Relaxed structures from a DFT study of interstitial F at the threading screw (c-type) dislocation in GaN (P63mc)

They can include metastable forms and reference structures, such as a clean host or a free molecule. Learned potentials proposed many of the starting structures, and made any amorphous part.

The defect in the dipole's cell (FGa336N336, charge +1), relaxed in r2SCAN:
673
Lattice="17.5781 -19.2567 2.5678 20.6375 19.2567 -2.5087 0 0 10.3674" pbc="T T T"
N 15.362 13.323 -1.373
N 16.958 10.547 -1.333
N 23.311 10.564 -1.305
N 24.893 13.328 -1.289
N 20.133 10.56 -1.24
N 18.534 13.325 -1.173
N 21.715 13.328 -1.152
N 23.289 16.093 -0.981
Ga 13.75 8.696 -0.917
Ga 26.523 8.728 -0.892
N 20.106 16.089 -0.926
Ga 15.337 11.462 -0.793
Ga 15.344 5.95 -0.664
Ga 24.922 5.986 -0.693
Ga 16.937 8.709 -0.684
Ga 23.328 8.729 -0.673
Ga 24.924 11.476 -0.732
Ga 20.131 8.723 -0.601
Ga 18.53 11.465 -0.611
Ga 21.728 11.472 -0.594
Ga 18.537 5.968 -0.518
Ga 21.728 5.983 -0.526
Ga 16.924 14.214 -0.549
Ga 23.32 14.221 -0.503
Ga 23.32 3.247 -0.376
Ga 20.123 14.214 -0.445
Ga 16.949 3.214 -0.338
Ga 20.138 3.228 -0.297
N 4.256 3.24 -0.246
Ga 18.511 16.955 -0.206
Ga 21.704 16.963 -0.208
Ga 12.195 0.461 0.014
Ga 15.378 0.467 -0.019
Ga 18.557 0.471 -0.013
Ga 21.722 0.482 -0.018
N 7.499 3.227 0.058
N 32.847 3.239 0.058
N 9.264 0.386 0.232
Ga 2.645 2.288 0.243
Ga 23.377 -2.271 0.348
Ga 5.835 2.284 0.356
Ga 34.492 2.274 0.434
N 28.274 -3.168 0.476
Ga 13.822 -2.283 0.474
N 9.055 5.945 0.499
N 31.241 5.965 0.494
Ga 26.556 -2.286 0.573
Ga 31.301 2.275 0.726
N 29.602 3.198 0.663
N 10.622 8.697 0.692
N 29.66 8.73 0.738
Ga 24.972 -5.024 0.771
N 8.945 -3.147 0.774
N 10.742 3.21 0.803
N 7.428 -5.926 0.919
Ga 12.242 -5.021 0.904
Ga 10.633 -2.243 0.934
Ga 9.054 2.381 0.87
Ga 7.398 5.028 0.871
Ga 32.894 5.043 0.886
N 28.075 5.963 0.929
N 12.223 5.942 0.967
N 13.794 8.695 1.038
Ga 10.65 -7.766 1.142
Ga 26.565 -7.794 1.072
Ga 8.987 7.772 1.146
N 26.489 8.73 1.064
Ga 28.147 -5.015 1.167
N 31.317 -3.121 1.191
N 15.384 11.454 1.162
N 24.899 11.496 1.223
N 5.812 -3.166 1.318
N 26.492 3.183 1.304
Ga 29.72 5.028 1.322
N 15.371 5.922 1.292
N 24.901 5.961 1.262
N 16.961 8.697 1.27
N 23.312 8.725 1.281
N 18.547 11.474 1.343
Ga 29.737 -7.797 1.448
Ga 9.062 -4.984 1.361
N 13.799 3.136 1.43
Ga 10.585 5.02 1.387
N 18.548 5.94 1.437
N 21.725 5.956 1.428
N 20.134 8.715 1.352
N 21.722 11.484 1.359
N 16.965 14.238 1.406
Ga 7.477 -7.769 1.497
Ga 12.165 7.781 1.534
Ga 28.118 7.808 1.543
N 20.131 14.241 1.508
N 23.306 14.252 1.452
N 34.495 -3.156 1.555
Ga 29.677 -2.182 1.646
N 16.968 3.168 1.618
N 23.321 3.195 1.582
Ga 13.757 10.529 1.65
Ga 31.304 -5.023 1.694
N 7.163 -0.373 1.663
N 28.155 0.393 1.718
N 20.145 3.186 1.658
Ga 26.523 10.568 1.714
N 18.538 16.996 1.747
N 21.71 17.002 1.746
Ga 5.875 -5.031 1.786
N 4.167 -0.393 1.813
Ga 28.121 2.325 1.801
Ga 26.526 5.067 1.787
Ga 15.347 7.781 1.837
Ga 24.928 7.817 1.838
Ga 7.397 -2.254 1.889
N 1.027 -0.411 1.873
N 15.407 0.395 1.937
N 18.574 0.421 1.941
N 21.745 0.43 1.936
N 24.903 0.433 1.872
Ga 13.752 5.025 1.862
Ga 16.945 10.533 1.897
Ga 23.331 10.564 1.925
Ga 15.359 13.263 1.857
Ga 24.928 13.319 1.938
N 32.872 -0.375 1.987
N 36.069 -0.41 1.964
N 12.248 0.289 1.969
Ga 12.228 2.218 2.047
Ga 18.54 7.796 1.992
Ga 21.733 7.812 1.992
Ga 20.135 10.553 1.99
Ga 16.947 5.043 2.088
Ga 20.139 5.057 2.147
Ga 23.329 5.069 2.062
Ga 18.536 13.293 2.055
Ga 21.731 13.304 2.076
Ga 4.25 -2.281 2.194
N 20.206 -2.328 2.241
Ga 32.885 -2.301 2.221
N 2.625 2.349 2.198
Ga 24.919 2.323 2.237
Ga 23.324 16.056 2.246
N 15.418 -16.021 2.336
N 18.623 -16.019 2.265
N 17.014 -2.338 2.265
N 23.412 -2.328 2.309
N 29.373 -0.263 2.255
Ga 8.806 0.342 2.308
Ga 15.377 2.287 2.307
N 5.809 2.377 2.305
Ga 20.128 16.042 2.301
N 13.834 -2.363 2.425
Ga 18.555 2.301 2.38
Ga 21.737 2.312 2.366
N 34.457 2.341 2.39
N 17.013 -13.283 2.516
N 20.22 -13.282 2.515
N 18.613 -5.072 2.473
N 21.812 -5.067 2.516
N 26.641 -2.374 2.54
N 18.615 -10.546 2.607
N 17.014 -7.811 2.627
N 20.215 -7.807 2.609
N 15.418 -5.081 2.577
Ga 26.469 -0.458 2.593
Ga 2.61 0.461 2.601
Ga 5.721 0.472 2.588
N 13.808 -13.279 2.676
N 23.43 -13.293 2.69
N 15.412 -10.546 2.691
N 21.82 -10.546 2.681
N 23.415 -7.804 2.746
N 25.008 -5.056 2.727
Ga 13.841 -0.46 2.744
Ga 16.994 -0.455 2.685
Ga 20.16 -0.448 2.677
Ga 23.324 -0.439 2.681
Ga 37.669 0.455 2.693
N 31.247 2.403 2.706
Ga 17.037 -16.97 2.828
N 13.814 -7.815 2.795
Ga 34.497 0.447 2.751
Ga 31.324 0.524 2.781
N 8.968 2.268 2.826
N 7.425 5.056 2.824
N 32.857 5.073 2.84
N 25.017 -10.56 2.91
N 12.205 -10.537 2.917
N 12.231 -5.092 2.857
N 10.678 -2.423 2.894
N 26.6 -7.818 3.025
Ga 18.612 -3.203 2.963
Ga 21.799 -3.194 2.991
Ga 4.21 3.211 2.981
Ga 15.436 -14.216 3.149
Ga 18.62 -14.217 3.071
N 10.61 -7.772 3.099
N 28.202 -5.102 3.115
Ga 15.441 -3.211 3.057
Ga 10.717 -0.537 3.102
N 9.032 7.758 3.104
Ga 21.8 -14.222 3.15
Ga 17.025 -11.464 3.245
Ga 20.208 -11.463 3.241
Ga 17.028 -5.959 3.197
Ga 20.208 -5.952 3.17
Ga 24.999 -3.173 3.177
Ga 15.435 -8.713 3.343
Ga 18.617 -8.709 3.254
Ga 21.798 -8.708 3.317
Ga 23.387 -5.947 3.298
N 9.009 -4.992 3.322
Ga 7.382 3.176 3.271
Ga 32.9 3.2 3.276
N 10.63 4.967 3.348
N 29.643 5.023 3.286
Ga 13.839 -11.456 3.4
Ga 23.386 -11.473 3.399
N 29.787 -7.808 3.405
Ga 13.853 -5.972 3.38
Ga 12.301 -3.241 3.359
Ga 24.97 -8.724 3.53
N 7.433 -7.755 3.455
N 12.208 7.746 3.492
N 28.074 7.796 3.5
Ga 12.241 -8.699 3.573
Ga 26.548 -5.978 3.591
N 31.4 -5.069 3.648
N 29.887 -2.435 3.598
N 13.802 10.513 3.605
Ga 10.656 -11.459 3.69
Ga 10.655 -5.932 3.725
N 5.843 -4.982 3.744
Ga 28.169 -3.308 3.717
N 26.464 5.067 3.746
Ga 8.982 5.918 3.723
Ga 31.299 5.952 3.717
N 26.489 10.564 3.669
N 7.428 -2.173 3.848
N 27.984 2.316 3.775
N 13.798 4.983 3.82
N 15.382 7.76 3.792
N 24.895 7.812 3.793
N 15.372 13.309 3.812
Ga 9.065 -8.691 3.902
Ga 28.149 -8.726 3.867
Ga 29.698 3.212 3.905
N 18.551 7.786 3.945
N 21.722 7.803 3.945
Ga 10.573 8.683 3.92
N 16.963 10.542 3.851
N 20.134 10.56 3.943
N 23.311 10.567 3.879
N 24.895 13.328 3.894
Ga 29.746 -5.988 4.045
Ga 9.079 -3.165 3.978
N 12.242 2.174 3.992
Ga 10.566 3.133 3.995
N 16.967 5.012 4.042
N 23.302 5.052 4.016
Ga 29.706 8.725 3.966
N 18.538 13.322 4.01
N 21.718 13.327 4.031
Ga 7.478 -5.929 4.146
N 4.253 -2.234 4.15
N 20.136 5.033 4.1
N 32.967 -2.257 4.168
N 24.869 2.306 4.194
Ga 12.155 5.925 4.195
Ga 28.117 5.98 4.157
N 23.294 16.091 4.202
N 15.38 2.246 4.261
N 18.553 2.266 4.334
N 21.717 2.279 4.32
Ga 13.754 8.686 4.268
Ga 26.523 8.732 4.292
N 20.118 16.083 4.257
Ga 31.381 -3.31 4.444
Ga 29.697 -0.71 4.351
Ga 15.342 11.452 4.393
Ga 5.897 -3.177 4.543
N 26.262 -0.474 4.493
N 5.851 0.534 4.519
Ga 15.344 5.946 4.52
Ga 24.91 6.005 4.494
Ga 16.938 8.706 4.5
Ga 23.325 8.734 4.511
Ga 24.925 11.477 4.451
N 16.964 -0.494 4.639
N 20.131 -0.487 4.63
N 23.252 -0.49 4.632
N 2.648 0.501 4.553
N 37.675 0.494 4.645
Ga 26.462 3.326 4.558
Ga 20.13 8.724 4.583
Ga 18.531 11.464 4.573
Ga 21.729 11.473 4.59
Ga 16.928 14.212 4.635
N 13.771 -0.511 4.7
N 34.483 0.487 4.696
Ga 13.741 3.197 4.654
Ga 18.536 5.968 4.666
Ga 21.723 5.988 4.658
Ga 20.127 14.211 4.739
Ga 23.322 14.22 4.681
N 17.015 -16.917 4.783
Ga 34.517 -3.225 4.788
N 31.229 0.405 4.759
Ga 27.585 0.763 4.802
Ga 16.947 3.214 4.846
Ga 23.302 3.259 4.811
N 18.598 -3.229 4.918
N 21.809 -3.226 4.947
Ga 7.509 -0.405 4.902
N 4.255 3.24 4.938
Ga 20.131 3.23 4.887
N 18.611 -14.174 5.025
N 15.39 -3.234 5.014
Ga 4.264 -0.451 5.046
Ga 18.528 16.951 4.976
Ga 21.712 16.962 4.975
N 15.413 -14.18 5.103
N 21.804 -14.17 5.103
N 20.213 -5.964 5.124
N 25.063 -3.192 5.136
Ga 1.066 -0.462 5.098
N 10.463 -0.408 5.083
Ga 24.781 0.516 5.113
N 17.01 -11.441 5.198
N 20.212 -11.437 5.194
N 18.612 -8.702 5.206
N 17.005 -5.967 5.15
Ga 32.884 -0.49 5.152
Ga 36.096 -0.474 5.178
Ga 12.195 0.46 5.198
Ga 15.376 0.466 5.165
Ga 18.548 0.47 5.171
Ga 21.695 0.484 5.169
N 7.499 3.228 5.241
N 32.818 3.201 5.238
N 15.406 -8.703 5.297
N 21.817 -8.703 5.27
N 13.795 -5.964 5.336
N 23.425 -5.96 5.254
N 12.165 -3.208 5.322
N 23.409 -11.457 5.353
N 13.809 -11.441 5.354
N 9.264 0.387 5.415
Ga 2.643 2.288 5.426
Ga 18.616 -16.047 5.494
N 12.2 -8.702 5.529
N 25.005 -8.74 5.485
N 26.596 -6.02 5.547
Ga 17.004 -2.286 5.494
Ga 20.193 -2.283 5.467
Ga 23.395 -2.276 5.534
Ga 5.834 2.285 5.54
Ga 15.436 -16.054 5.563
N 10.611 -11.464 5.647
N 28.234 -3.397 5.649
Ga 34.48 2.269 5.617
Ga 17.024 -13.296 5.745
Ga 20.203 -13.293 5.744
N 10.59 -5.936 5.684
Ga 18.611 -5.035 5.703
Ga 21.799 -5.031 5.745
Ga 13.822 -2.284 5.658
N 9.056 5.946 5.682
N 31.234 5.956 5.675
Ga 18.614 -10.541 5.838
N 28.199 -8.745 5.825
Ga 20.207 -7.786 5.839
Ga 15.425 -5.038 5.808
Ga 26.693 -2.224 5.768
Ga 13.846 -13.294 5.901
Ga 23.38 -13.307 5.917
Ga 15.431 -10.541 5.92
Ga 21.798 -10.542 5.91
N 9.021 -8.699 5.858
Ga 17.021 -7.789 5.858
Ga 24.992 -5.013 5.941
N 28.526 -0.81 5.933
Ga 31.281 2.232 5.938
N 29.614 3.177 5.862
N 10.622 8.7 5.876
N 29.66 8.726 5.922
Ga 13.835 -7.788 6.025
Ga 23.392 -7.786 5.974
N 29.809 -6 6.003
N 8.947 -3.147 5.957
N 10.742 3.212 5.987
Ga 24.975 -10.57 6.14
Ga 12.243 -10.54 6.145
N 7.429 -5.926 6.102
Ga 12.243 -5.022 6.088
Ga 10.633 -2.244 6.118
Ga 9.054 2.383 6.054
Ga 7.398 5.029 6.055
Ga 32.884 5.029 6.054
N 28.075 5.954 6.111
N 12.224 5.943 6.151
N 13.794 8.698 6.223
N 26.49 8.727 6.248
Ga 10.651 -7.767 6.325
Ga 26.551 -7.826 6.258
Ga 8.988 7.774 6.33
N 15.381 11.462 6.348
Ga 28.125 -5.133 6.381
N 31.366 -3.159 6.373
N 24.909 5.953 6.449
N 24.899 11.495 6.407
Ga 9.063 -4.984 6.545
N 5.814 -3.166 6.501
N 26.517 3.167 6.505
Ga 29.718 5.017 6.513
N 15.372 5.923 6.477
N 16.96 8.699 6.455
N 20.135 8.714 6.536
N 23.314 8.722 6.465
N 18.547 11.474 6.526
N 21.722 11.483 6.543
Ga 29.747 -7.827 6.635
N 13.799 3.137 6.614
Ga 10.585 5.021 6.571
N 18.548 5.941 6.621
N 21.727 5.955 6.612
N 16.963 14.237 6.589
N 23.305 14.252 6.636
Ga 7.478 -7.769 6.681
N 34.51 -3.158 6.746
Ga 29.635 -2.349 6.68
N 27.916 0.348 6.678
Ga 12.165 7.783 6.718
Ga 28.118 7.801 6.727
N 20.13 14.239 6.693
N 7.167 -0.373 6.846
N 16.967 3.169 6.802
N 20.145 3.186 6.842
N 23.323 3.192 6.765
Ga 13.755 10.533 6.836
Ga 31.317 -5.046 6.889
Ga 26.523 10.566 6.898
N 18.534 16.996 6.931
N 21.708 17.001 6.93
Ga 5.877 -5.032 6.969
N 4.176 -0.393 6.995
Ga 28.176 2.256 6.992
Ga 13.752 5.026 7.046
Ga 26.534 5.054 6.992
Ga 15.347 7.782 7.021
Ga 24.931 7.813 7.024
Ga 15.35 13.275 7.041
Ga 7.399 -2.254 7.072
N 1.051 -0.413 7.052
N 33.02 -0.353 7.123
N 36.139 -0.418 7.133
N 15.405 0.395 7.121
N 18.57 0.421 7.126
N 21.733 0.431 7.123
N 24.888 0.413 7.075
Ga 16.942 10.537 7.081
Ga 23.332 10.562 7.109
Ga 24.928 13.318 7.122
N 12.247 0.289 7.153
Ga 12.228 2.218 7.231
Ga 23.332 5.066 7.248
Ga 18.54 7.798 7.176
Ga 21.734 7.811 7.177
Ga 20.135 10.553 7.174
Ga 18.534 13.292 7.239
Ga 16.947 5.043 7.272
Ga 20.139 5.057 7.332
Ga 21.73 13.303 7.26
N 18.619 -16.021 7.449
Ga 4.254 -2.282 7.377
N 17.012 -2.338 7.448
N 20.202 -2.328 7.423
Ga 32.904 -2.275 7.392
Ga 24.925 2.314 7.417
N 2.632 2.351 7.382
Ga 23.323 16.055 7.43
N 15.408 -16.027 7.52
N 23.4 -2.331 7.492
F 30.247 -0.009 7.54
Ga 8.808 0.343 7.491
Ga 15.377 2.288 7.491
N 5.813 2.378 7.489
Ga 20.125 16.041 7.485
N 13.833 -2.363 7.609
Ga 18.555 2.301 7.564
Ga 21.737 2.312 7.552
N 34.485 2.352 7.581
N 17.01 -13.286 7.699
N 20.219 -13.283 7.698
N 18.613 -5.073 7.656
N 21.811 -5.069 7.7
N 26.64 -2.333 7.745
N 18.614 -10.547 7.791
N 17.013 -7.813 7.81
N 20.215 -7.808 7.793
N 15.417 -5.082 7.761
Ga 2.624 0.462 7.785
Ga 5.727 0.473 7.771
N 13.8 -13.29 7.856
N 23.43 -13.291 7.874
N 15.408 -10.551 7.873
N 21.82 -10.546 7.864
N 23.417 -7.803 7.929
N 25.013 -5.058 7.899
Ga 13.84 -0.461 7.928
Ga 16.992 -0.455 7.87
Ga 20.154 -0.448 7.863
Ga 23.309 -0.442 7.869
Ga 26.457 -0.432 7.886
Ga 34.62 0.448 7.923
Ga 37.71 0.457 7.878
N 31.329 2.476 7.903
Ga 17.032 -16.971 8.009
N 13.813 -7.817 7.979
N 12.23 -5.093 8.04
N 8.97 2.269 8.01
N 7.427 5.059 8.008
N 32.878 5.133 8.009
N 25.019 -10.556 8.096
N 12.202 -10.541 8.101
Ga 18.609 -3.204 8.146
N 10.677 -2.424 8.078
N 26.604 -7.805 8.215
Ga 15.44 -3.211 8.241
Ga 21.792 -3.197 8.174
Ga 31.833 0.703 8.172
Ga 4.215 3.214 8.165
Ga 15.432 -14.219 8.33
Ga 18.618 -14.217 8.254
Ga 21.8 -14.221 8.334
N 10.609 -7.773 8.283
N 28.2 -5.06 8.341
Ga 24.993 -3.175 8.321
Ga 10.717 -0.537 8.287
N 9.035 7.764 8.287
Ga 17.024 -11.465 8.428
Ga 20.208 -11.463 8.424
Ga 18.617 -8.71 8.437
Ga 17.027 -5.96 8.38
Ga 20.207 -5.954 8.354
Ga 15.434 -8.715 8.526
Ga 21.799 -8.707 8.499
Ga 23.391 -5.945 8.476
N 9.008 -4.993 8.506
Ga 12.3 -3.242 8.543
Ga 7.384 3.178 8.455
Ga 32.958 3.295 8.469
N 10.631 4.97 8.532
N 29.652 5.024 8.471
Ga 13.836 -11.461 8.581
Ga 23.387 -11.471 8.584
N 7.433 -7.757 8.638
N 29.787 -7.802 8.59
Ga 13.852 -5.973 8.564
N 29.869 -2.373 8.617
Ga 24.973 -8.718 8.716
N 12.207 7.752 8.676
N 28.074 7.791 8.684
Ga 12.24 -8.702 8.756
Ga 26.548 -5.959 8.785
N 31.391 -5.045 8.841
N 13.791 10.53 8.791
Ga 10.654 -11.465 8.874
Ga 10.655 -5.933 8.908
N 5.843 -4.982 8.928
Ga 28.171 -3.217 8.879
N 28.001 2.221 8.935
N 26.475 5.035 8.944
Ga 8.983 5.922 8.907
Ga 31.3 5.961 8.903
N 26.488 10.562 8.853
N 7.427 -2.173 9.031
N 13.798 4.986 9.003
N 15.378 7.766 8.976
N 24.898 7.801 8.978
Ga 9.064 -8.694 9.086
Ga 28.149 -8.722 9.051
Ga 29.671 3.202 9.078
N 18.55 7.787 9.129
N 21.723 7.8 9.129
Ga 10.574 8.694 9.104
Ga 29.704 8.725 9.149
Ga 29.74 -5.976 9.223
Ga 9.079 -3.166 9.162
N 12.243 2.175 9.176
Ga 10.567 3.136 9.179
N 16.967 5.014 9.226
N 23.306 5.043 9.2
Ga 7.478 -5.93 9.33
N 4.252 -2.235 9.333
N 32.952 -2.25 9.348
N 20.138 5.032 9.285
Ga 28.116 5.971 9.34
Ga 29.854 -0.631 9.393
N 15.382 2.247 9.444
N 24.878 2.284 9.369
Ga 12.156 5.929 9.378
N 18.556 2.266 9.518
N 21.726 2.278 9.505
Ga 31.325 -3.262 9.598
Ga 5.897 -3.177 9.726
N 2.652 0.501 9.737
N 5.851 0.534 9.703
Ga 26.515 3.239 9.704
N 16.97 -0.492 9.823
N 20.145 -0.484 9.816
N 23.296 -0.486 9.819
N 26.407 -0.466 9.849
N 37.687 0.494 9.832
Ga 13.742 3.199 9.837
N 13.773 -0.51 9.884
N 34.519 0.486 9.884
N 17.029 -16.915 9.966
Ga 34.507 -3.228 9.961
N 31.389 0.451 10.015
N 18.596 -3.227 10.101
N 21.8 -3.226 10.131
Ga 7.509 -0.406 10.086
Ga 28.018 0.495 10.067
N 18.616 -14.171 10.208
N 15.39 -3.233 10.197
Ga 4.266 -0.452 10.231
N 15.422 -14.168 10.286
N 21.808 -14.167 10.287
N 17.006 -5.964 10.334
N 20.212 -5.964 10.308
N 25.012 -3.227 10.289
Ga 1.073 -0.464 10.287
N 10.464 -0.408 10.268
Ga 24.853 0.518 10.294
N 17.014 -11.435 10.381
N 20.214 -11.436 10.377
N 18.613 -8.7 10.39
N 23.42 -5.965 10.434
Ga 32.965 -0.527 10.407
Ga 36.118 -0.478 10.377
N 23.414 -11.451 10.537
N 13.817 -11.421 10.535
N 15.409 -8.696 10.479
N 21.818 -8.704 10.453
N 13.795 -5.962 10.52
N 12.164 -3.207 10.506
Ga 15.46 -16.04 10.748
Ga 18.626 -16.043 10.678
N 12.2 -8.698 10.713
N 25.016 -8.721 10.671
N 26.615 -5.962 10.741
Ga 17.004 -2.284 10.678
Ga 20.189 -2.281 10.652
N 10.611 -11.457 10.831
Ga 17.032 -13.29 10.929
Ga 20.207 -13.291 10.928
N 10.589 -5.935 10.868
Ga 18.611 -5.034 10.886
Ga 21.796 -5.032 10.929
Ga 18.617 -10.538 11.022
N 9.02 -8.699 11.042
N 28.2 -8.73 11.007
Ga 17.024 -7.785 11.041
Ga 20.208 -7.786 11.023
Ga 15.425 -5.036 10.991
Ga 13.866 -13.264 11.087
Ga 23.384 -13.303 11.101
Ga 15.438 -10.53 11.104
Ga 21.799 -10.541 11.094
Ga 13.835 -7.786 11.209
Ga 23.391 -7.788 11.159
N 29.794 -5.959 11.175
Ga 24.981 -10.559 11.323
Ga 12.244 -10.535 11.328
